Relaxed structures from a DFT study of 4H-SiC (P63mc) with Ge on 0.781% of the C sites (3.8×10²⁰ cm⁻³); periodic array of neutral dopants, site beside 4 Si (quasi-cubic), at the undoped r2SCAN lattice

They can include metastable forms, forms that only their symmetry keeps from distorting, and reference structures, such as a clean host or a free molecule. Many lattices were held, and may come from another functional.

A doped cell (127 C, 1 Ge and 128 Si atoms), relaxed in r2SCAN on the undoped crystal's lattice:
256
Lattice="12.3113 0 0 -6.1556 10.6619 0 0 0 20.1545" pbc="T T T"
Si 0 0 0.001
Si 3.078 0 0.001
Si 6.156 0.001 0.004
Si 9.233 0 0.001
Si -1.54 2.666 0.001
Si 1.54 2.666 0.001
Si 4.619 2.667 0.006
Si 7.693 2.667 0.006
Si -3.078 5.331 0.004
Si 0 5.332 0.001
Si 3.078 5.331 0.004
Si 6.156 5.329 0.006
Si -4.617 7.996 0.001
Si -1.538 7.996 0.001
Si 1.538 7.996 0.001
Si 4.617 7.996 0.001
C 0 0 1.886
C 3.079 0 1.887
C 6.156 0 1.889
C 9.233 0 1.887
C -1.539 2.666 1.887
C 1.539 2.666 1.887
C 4.618 2.666 1.891
C 7.693 2.666 1.891
C -3.078 5.331 1.889
C 0 5.332 1.886
C 3.078 5.331 1.889
C 6.156 5.33 1.891
C -4.616 7.996 1.887
C -1.538 7.996 1.886
C 1.538 7.996 1.886
C 4.616 7.996 1.887
Si 0 1.777 2.514
Si 3.079 1.777 2.517
Si 6.156 1.777 2.521
Si 9.233 1.777 2.517
Si -1.538 4.444 2.516
Si 1.538 4.444 2.516
Si 4.616 4.443 2.521
Si 7.695 4.443 2.521
Si -3.076 7.107 2.516
Si 0 7.108 2.518
Si 3.076 7.107 2.516
Si 6.156 7.107 2.517
Si -4.616 9.773 2.514
Si -1.537 9.772 2.516
Si 1.537 9.772 2.516
Si 4.616 9.773 2.514
C 0 1.778 4.405
C 3.079 1.777 4.408
C 6.156 1.776 4.414
C 9.233 1.777 4.408
C -1.538 4.447 4.406
C 1.538 4.447 4.406
C 4.616 4.443 4.414
C 7.695 4.443 4.414
C -3.074 7.106 4.406
C 0 7.108 4.412
C 3.074 7.106 4.406
C 6.156 7.107 4.408
C -4.616 9.773 4.405
C -1.536 9.771 4.406
C 1.536 9.771 4.406
C 4.616 9.773 4.405
Si 0 0 5.024
Si -1.539 2.672 5.022
Si 1.539 2.672 5.022
Si 4.617 2.665 5.036
Si 7.695 2.665 5.036
Si -3.076 5.332 5.034
Si 0 5.332 5.035
Si 3.077 5.332 5.034
Si 6.156 5.331 5.036
Si -4.611 7.993 5.022
Si -1.538 7.996 5.035
Si 1.538 7.996 5.035
Si 4.611 7.993 5.022
Si -3.072 10.659 5.022
Si 0 10.66 5.034
Si 3.072 10.659 5.022
C 0 0 6.914
C -1.54 2.678 6.902
C 1.54 2.678 6.902
C 4.617 2.666 6.923
C 7.694 2.666 6.923
C -3.076 5.332 6.922
C 0 5.332 6.924
C 3.076 5.332 6.922
C 6.156 5.331 6.923
C -4.606 7.989 6.902
C -1.538 7.996 6.924
C 1.538 7.996 6.924
C 4.606 7.989 6.902
C -3.066 10.657 6.902
C 0 10.66 6.922
C 3.066 10.657 6.902
Si 1.566 0.904 7.505
Si 10.746 0.904 7.505
Si 0 3.554 7.547
Si -3.078 8.885 7.547
Si 3.078 8.885 7.547
Si 6.156 8.854 7.505
Si 4.619 0.888 7.552
Si 7.692 0.888 7.552
Si 3.079 3.556 7.552
Si 6.156 3.554 7.557
Si 9.233 3.556 7.552
Si -1.539 6.22 7.556
Si 1.539 6.22 7.556
Si 4.615 6.218 7.552
Si 7.696 6.218 7.552
Si 0 8.885 7.556
C 1.579 0.912 9.376
C 4.619 0.889 9.447
C 7.692 0.889 9.447
C 10.732 0.912 9.376
C 0 3.554 9.447
C 3.079 3.556 9.447
C 9.232 3.556 9.447
C 4.616 6.217 9.447
C 7.696 6.217 9.447
C 6.156 8.839 9.376
C -3.078 8.885 9.447
C 3.078 8.885 9.447
C 6.156 3.554 9.452
C -1.539 6.219 9.453
C 1.539 6.219 9.453
C 0 8.885 9.453
Si 0 0 9.777
Si 3.083 -0.001 10.07
Si 6.156 0.001 10.074
Si 9.228 -0.001 10.07
Si -1.541 2.67 10.07
Si 1.541 2.67 10.07
Si 4.616 2.665 10.076
Si 7.695 2.665 10.076
Si 0 5.332 10.078
Si 3.079 5.33 10.074
Si 6.156 5.332 10.076
Si 9.232 5.33 10.074
Si -4.613 7.992 10.07
Si -1.538 7.996 10.078
Si 1.538 7.996 10.078
Si 4.613 7.992 10.07
Ge 0 0 11.941
C 3.15 0.001 11.967
C 6.156 0.004 11.962
C 9.162 0.001 11.967
C -1.576 2.727 11.967
C 1.576 2.727 11.967
C 4.618 2.666 11.967
C 7.694 2.666 11.967
C 0 5.335 11.97
C 3.081 5.329 11.962
C 6.156 5.33 11.967
C 9.23 5.329 11.962
C -4.582 7.934 11.967
C 4.582 7.934 11.967
C -1.535 7.994 11.97
C 1.535 7.994 11.97
Si 3.081 1.779 12.608
Si 6.156 1.778 12.598
Si 9.23 1.779 12.608
Si 4.618 4.442 12.598
Si 7.693 4.442 12.598
Si -1.56 4.472 12.599
Si 1.56 4.472 12.599
Si -3.063 7.075 12.599
Si 0 7.108 12.599
Si 3.063 7.075 12.599
Si 6.156 7.104 12.608
Si -1.503 9.777 12.599
Si 1.503 9.777 12.599
Si 0 2.027 12.691
Si -4.4 9.648 12.691
Si 4.4 9.648 12.691
C 3.074 1.775 14.506
C 6.156 1.777 14.496
C 9.237 1.775 14.506
C -1.543 4.449 14.498
C 1.543 4.449 14.498
C 4.617 4.443 14.496
C 7.695 4.443 14.496
C -3.074 7.101 14.498
C 0 7.108 14.495
C 3.074 7.101 14.498
C 6.156 7.112 14.506
C -1.531 9.774 14.498
C 1.531 9.774 14.498
C 0 1.825 14.559
C -4.575 9.75 14.559
C 4.575 9.75 14.559
Si 0 0 15.101
Si 3.097 0 15.149
Si 6.156 0.002 15.126
Si 9.215 0 15.149
Si -1.549 2.682 15.149
Si 1.549 2.682 15.149
Si 4.617 2.666 15.121
Si 7.694 2.666 15.121
Si 0 5.333 15.12
Si 3.079 5.33 15.126
Si 6.156 5.33 15.121
Si 9.232 5.33 15.126
Si -4.608 7.98 15.149
Si -1.537 7.995 15.12
Si 1.537 7.995 15.12
Si 4.608 7.98 15.149
C 0 0 17.001
C 3.087 0.004 17.028
C 6.156 0.002 17.013
C 9.225 0.004 17.028
C 1.547 2.671 17.028
C 4.618 2.666 17.011
C 7.693 2.666 17.011
C 10.765 2.671 17.028
C 0 5.331 17.009
C 3.08 5.33 17.013
C 6.156 5.329 17.011
C 9.231 5.33 17.013
C -1.539 7.996 17.009
C 1.539 7.996 17.009
C 4.616 7.987 17.028
C 7.696 7.987 17.028
Si 1.539 0.889 17.642
Si 4.621 0.892 17.649
Si 7.69 0.892 17.649
Si 10.772 0.889 17.642
Si 0 3.556 17.646
Si 3.083 3.556 17.649
Si 6.156 3.554 17.641
Si 9.228 3.556 17.649
Si -1.54 6.219 17.639
Si 1.54 6.219 17.639
Si 4.618 6.214 17.649
Si 7.693 6.214 17.649
Si -3.076 8.884 17.646
Si 0 8.886 17.639
Si 3.076 8.884 17.646
Si 6.156 8.885 17.642
C 1.538 0.888 19.534
C 4.619 0.891 19.539
C 7.693 0.891 19.539
C 10.773 0.888 19.534
C 0 3.555 19.536
C 3.081 3.554 19.539
C 6.156 3.554 19.534
C 9.23 3.554 19.539
C -1.54 6.219 19.532
C 1.54 6.219 19.532
C 4.618 6.216 19.539
C 7.693 6.216 19.539
C -3.077 8.884 19.536
C 0 8.886 19.532
C 3.077 8.884 19.536
C 6.156 8.886 19.534

A doped cell (127 C, 1 Ge and 128 Si atoms), relaxed in r2SCAN on the undoped crystal's lattice:
256
Lattice="12.3113 0 0 -6.1556 10.6619 0 0 0 20.1545" pbc="T T T"
Si 0.003 0.002 0.008
Si 3.083 0 0.016
Si 6.15 0 0.016
Si 9.231 0.002 0.008
Si -1.539 2.667 0.005
Si 1.541 2.67 0.016
Si 4.617 2.665 0.011
Si 7.692 2.67 0.016
Si -3.078 5.331 0.001
Si 0 5.331 0.001
Si 3.075 5.326 0.016
Si 6.159 5.326 0.016
Si -4.616 7.996 0.005
Si -1.539 7.996 0.001
Si 1.538 7.996 0.005
Si 4.617 7.993 0.008
C 0 0 1.894
C 9.233 0 1.894
C -1.539 2.667 1.891
C 1.538 2.669 1.898
C 4.617 2.665 1.895
C 7.695 2.669 1.898
C -3.077 5.331 1.889
C -0.001 5.331 1.889
C 3.075 5.33 1.898
C 6.159 5.33 1.898
C -4.616 7.996 1.891
C -1.539 7.995 1.889
C 1.538 7.996 1.891
C 4.617 7.996 1.894
C -3.075 10.66 1.898
C -0.003 10.66 1.898
Si -0.001 1.778 2.522
Si 3.078 1.777 2.524
Si 6.156 1.777 2.524
Si 9.234 1.778 2.522
Si -1.539 4.444 2.52
Si 1.536 4.444 2.525
Si 4.617 4.442 2.524
Si 7.698 4.444 2.525
Si -3.077 7.107 2.52
Si -0.001 7.107 2.52
Si 3.077 7.108 2.522
Si 6.157 7.108 2.522
Si -4.616 9.772 2.522
Si -1.539 9.77 2.525
Si 1.539 9.772 2.522
Si 4.617 9.773 2.521
C -0.001 1.778 4.413
C 3.078 1.777 4.415
C 6.156 1.777 4.415
C 9.234 1.778 4.413
C -1.539 4.444 4.413
C 1.536 4.444 4.415
C 4.617 4.443 4.415
C 7.697 4.444 4.415
C -3.077 7.107 4.413
C -0.001 7.107 4.413
C 3.077 7.108 4.413
C 6.157 7.108 4.413
C -4.616 9.772 4.413
C -1.539 9.77 4.415
C 1.539 9.772 4.413
C 4.617 9.773 4.413
Si 0 0 5.033
Si 9.233 0 5.033
Si -1.539 2.667 5.035
Si 1.538 2.667 5.035
Si 4.617 2.665 5.037
Si 7.696 2.667 5.035
Si -3.077 5.332 5.039
Si -0.001 5.332 5.039
Si 3.076 5.331 5.035
Si 6.158 5.331 5.035
Si -4.615 7.995 5.035
Si -1.539 7.995 5.039
Si 1.537 7.995 5.035
Si 4.617 7.996 5.033
Si -3.077 10.66 5.035
Si -0.001 10.66 5.035
C 0.002 0.001 6.918
C 9.232 0.001 6.918
C -1.539 2.669 6.92
C 1.538 2.669 6.918
C 4.617 2.665 6.923
C 7.695 2.669 6.918
C -3.077 5.331 6.927
C -0.001 5.331 6.927
C 3.074 5.329 6.918
C 6.159 5.329 6.918
C -4.614 7.995 6.92
C -1.539 7.995 6.927
C 1.536 7.995 6.92
C 4.617 7.994 6.918
C -3.075 10.66 6.918
C -0.003 10.66 6.918
Si 1.547 0.893 7.539
Si 7.687 0.893 7.539
Si 10.772 0.892 7.543
Si 4.617 6.211 7.539
Si 3.075 8.883 7.543
Si 6.159 8.883 7.543
Si 4.617 0.888 7.551
Si 0 3.554 7.555
Si 3.078 3.554 7.551
Si 6.156 3.554 7.551
Si 9.234 3.554 7.555
Si -1.539 6.219 7.559
Si 1.538 6.22 7.555
Si 7.695 6.22 7.555
Si -3.078 8.884 7.555
Si 0 8.884 7.555
C 1.556 0.898 9.42
C 4.617 0.89 9.444
C 7.677 0.898 9.42
C 10.772 0.892 9.431
C 3.079 3.553 9.444
C 6.155 3.553 9.444
C 4.617 6.2 9.42
C 3.075 8.883 9.431
C 6.158 8.883 9.431
C 0 3.554 9.451
C 9.233 3.554 9.451
C -1.539 6.219 9.454
C 1.539 6.22 9.451
C 7.694 6.22 9.451
C -3.078 8.885 9.451
C 0 8.885 9.451
Si 0.024 0.014 10.022
Si 9.21 0.014 10.022
Si 4.617 7.969 10.022
Si 3.081 0.003 10.067
Si 6.153 0.003 10.067
Si 1.543 2.666 10.067
Si 4.617 2.665 10.07
Si 7.69 2.666 10.067
Si 10.772 2.663 10.074
Si -3.078 5.331 10.077
Si 0.001 5.331 10.077
Si 3.079 5.327 10.067
Si 6.154 5.327 10.067
Si -1.539 7.997 10.077
Si 1.541 7.998 10.074
Si 7.692 7.998 10.074
C 0.038 0.022 11.885
C 9.196 0.022 11.885
C 4.617 7.953 11.885
C 3.081 0.004 11.957
C 6.152 0.004 11.957
C 1.544 2.666 11.957
C 4.617 2.665 11.96
C 7.69 2.666 11.957
C 10.772 2.662 11.969
C -3.079 5.331 11.967
C 0.001 5.331 11.967
C 3.08 5.326 11.957
C 6.154 5.326 11.957
C -1.539 7.997 11.967
C 1.542 7.998 11.969
C 7.691 7.998 11.969
Si 4.617 9.773 12.314
Si 0.009 1.777 12.588
Si 3.08 1.778 12.594
Si 6.153 1.778 12.594
Si 9.224 1.777 12.588
Si -1.539 4.441 12.598
Si 1.542 4.441 12.593
Si 4.617 4.44 12.594
Si 7.692 4.441 12.593
Si -3.079 7.109 12.598
Si 0.001 7.109 12.598
Si 3.083 7.1 12.588
Si 6.151 7.1 12.588
Si -4.612 9.782 12.588
Si -1.539 9.777 12.593
Si 1.534 9.782 12.588
C 0.041 1.836 14.492
C 3.084 1.781 14.494
C 6.149 1.781 14.494
C 9.192 1.836 14.492
C -1.539 4.443 14.493
C 1.538 4.443 14.49
C 4.617 4.435 14.494
C 7.696 4.443 14.49
C 3.047 7.043 14.492
C 6.186 7.043 14.492
C -3.077 7.107 14.493
C -0.001 7.107 14.493
C -4.545 9.779 14.492
C -1.539 9.772 14.49
C 1.467 9.779 14.492
Ge 4.617 9.773 14.491
Si 3.113 0.003 15.121
Si 6.12 0.003 15.121
Si -1.539 2.667 15.117
Si 1.559 2.695 15.121
Si 4.617 2.665 15.121
Si 7.674 2.695 15.121
Si -3.078 5.331 15.116
Si 0 5.331 15.116
Si 3.063 5.299 15.121
Si 6.171 5.299 15.121
Si -4.616 7.996 15.117
Si -1.539 7.996 15.116
Si 1.538 7.996 15.117
Si 0.22 0.127 15.218
Si 9.014 0.127 15.218
Si 4.617 7.742 15.218
C 3.084 0.005 17.015
C 6.149 0.005 17.015
C -1.539 2.665 17.006
C 1.546 2.669 17.015
C 4.617 2.665 17.014
C 7.687 2.669 17.015
C 0.001 5.33 17.006
C 3.079 5.323 17.015
C 6.155 5.323 17.015
C 9.233 5.33 17.006
C -4.617 7.997 17.006
C -1.539 7.997 17.006
C 1.539 7.997 17.006
C 0.041 0.023 17.08
C 9.193 0.023 17.08
C 4.617 7.949 17.08
Si 0.002 3.554 17.639
Si 9.231 3.554 17.639
Si -1.539 6.219 17.635
Si 1.54 6.217 17.639
Si 7.693 6.217 17.639
Si -3.077 8.887 17.639
Si -0.001 8.887 17.639
Si 1.565 0.903 17.686
Si 4.617 0.89 17.65
Si 7.669 0.903 17.686
Si 10.772 0.895 17.65
Si 3.079 3.553 17.65
Si 6.154 3.553 17.65
Si 4.617 6.189 17.686
Si 3.072 8.881 17.65
Si 6.162 8.881 17.65
C 4.617 0.89 19.543
C 10.772 0.89 19.542
C 0.001 3.553 19.534
C 3.079 3.553 19.543
C 6.155 3.553 19.543
C 9.232 3.553 19.534
C -1.539 6.219 19.53
C 1.54 6.219 19.534
C 7.693 6.219 19.534
C -3.078 8.887 19.534
C 0 8.887 19.534
C 3.077 8.884 19.542
C 6.157 8.884 19.542
C 1.553 0.896 19.565
C 7.681 0.896 19.565
C 4.617 6.204 19.565
